Relaxed structures: Fm-3m Ag(100) on Fd-3m MgAl2O4(100)

4 cells of Ag(100) on 1 of MgAl2O4(100), with [01-1] along [011]; the film is strained by −1.3% and −1.3% in the plane and +1.7% along its normal. The learned potential PET-MAD placed the film on the substrate, for up to three pairs of terminations. DFT then relaxed up to 6 Å on each side of the interface, with the rest of the substrate held and the rest of the film rigid, and the same atoms of each slab alone.

The interface (Ag24Al18Mg9O36), relaxed in r2SCAN+rVV10:
87
Lattice="5.7005 0 0 0 5.7005 0 0 0 44.8" pbc="T T F"
O 1.285 3.203 6.92
O 4.088 4.568 7.469
Al 5.66 3.941 7.554
Mg 2.751 3.095 8.091
O 5.614 1.124 9.164
Al 4.183 5.614 9.203
O 2.785 1.272 9.27
O 0.094 4.374 9.295
Al 1.347 0.054 9.528
O 2.715 4.439 9.54
Mg 0.008 2.702 10.334
O 4.086 0.012 11.213
O 1.56 0.078 11.332
Al 2.87 1.448 11.357
Al 2.835 4.282 11.377
O 1.573 2.844 11.48
O 4.125 2.849 11.457
Mg 5.639 5.698 12.38
O 2.85 1.578 13.271
O 2.85 4.122 13.271
Al 1.425 2.85 13.379
Al 4.275 2.85 13.379
O 0 1.578 13.488
O 0 4.122 13.488
Mg 2.85 0 14.387
O 1.272 2.85 15.286
O 4.429 2.85 15.286
Al 0 1.425 15.395
Al 0 4.275 15.395
O 1.272 0 15.503
O 4.429 0 15.503
Mg 2.85 2.85 16.402
O 0 1.272 17.302
O 0 4.429 17.302
Al 1.425 0 17.41
Al 4.275 0 17.41
O 2.85 1.272 17.518
O 2.85 4.429 17.518
Mg 0 2.85 18.418
O 1.578 0 19.317
O 4.122 0 19.317
Al 2.85 1.425 19.425
Al 2.85 4.275 19.425
O 1.578 2.85 19.534
O 4.122 2.85 19.534
Mg 0.003 5.645 20.433
O 2.858 1.574 21.328
O 2.854 4.119 21.345
Al 1.427 2.852 21.444
Al 4.264 2.851 21.45
O 5.682 1.566 21.489
O 5.683 4.088 21.6
Mg 2.978 0.001 22.456
Al 0.016 1.343 23.301
O 1.274 2.756 23.317
O 4.413 2.766 23.471
O 1.372 0.018 23.561
Al 5.68 4.211 23.599
O 4.558 5.688 23.577
Mg 2.733 2.694 24.636
Al 1.763 5.428 25.329
O 0.515 4.214 25.367
O 1.998 1.359 25.834
Ag 3.264 4.257 27.319
Ag 0.475 1.407 27.591
Ag 3.429 1.407 27.602
Ag 0.36 4.209 27.603
Ag 1.914 2.828 29.603
Ag 4.741 2.813 29.614
Ag 1.909 5.641 29.587
Ag 4.746 5.654 29.604
Ag 0.488 1.38 31.681
Ag 3.328 1.379 31.659
Ag 0.483 4.232 31.661
Ag 3.334 4.234 31.672
Ag 1.909 2.805 33.738
Ag 4.76 2.805 33.738
Ag 1.909 5.656 33.738
Ag 4.76 5.656 33.738
Ag 0.482 1.378 35.823
Ag 3.332 1.378 35.823
Ag 0.482 4.229 35.823
Ag 3.332 4.229 35.823
Ag 1.906 2.805 37.869
Ag 4.757 2.805 37.869
Ag 1.906 5.655 37.869
Ag 4.757 5.655 37.869

The strained slab of Fm-3m Ag(100) alone (Ag24), relaxed in r2SCAN+rVV10:
24
Lattice="5.7005 0 0 0 5.7005 0 0 0 24" pbc="T T F"
Ag 0.516 1.363 6.831
Ag 3.366 1.363 6.831
Ag 0.516 4.214 6.831
Ag 3.366 4.214 6.831
Ag 1.942 2.787 8.877
Ag 4.792 2.787 8.877
Ag 1.942 5.638 8.877
Ag 4.792 5.638 8.877
Ag 0.517 1.362 10.961
Ag 3.368 1.362 10.961
Ag 0.517 4.213 10.961
Ag 3.368 4.213 10.961
Ag 1.944 2.788 13.039
Ag 4.794 2.788 13.039
Ag 1.944 5.639 13.039
Ag 4.794 5.639 13.039
Ag 0.516 1.361 15.123
Ag 3.367 1.361 15.123
Ag 0.516 4.211 15.123
Ag 3.367 4.211 15.123
Ag 1.941 2.788 17.169
Ag 4.791 2.788 17.169
Ag 1.941 5.638 17.169
Ag 4.791 5.638 17.169
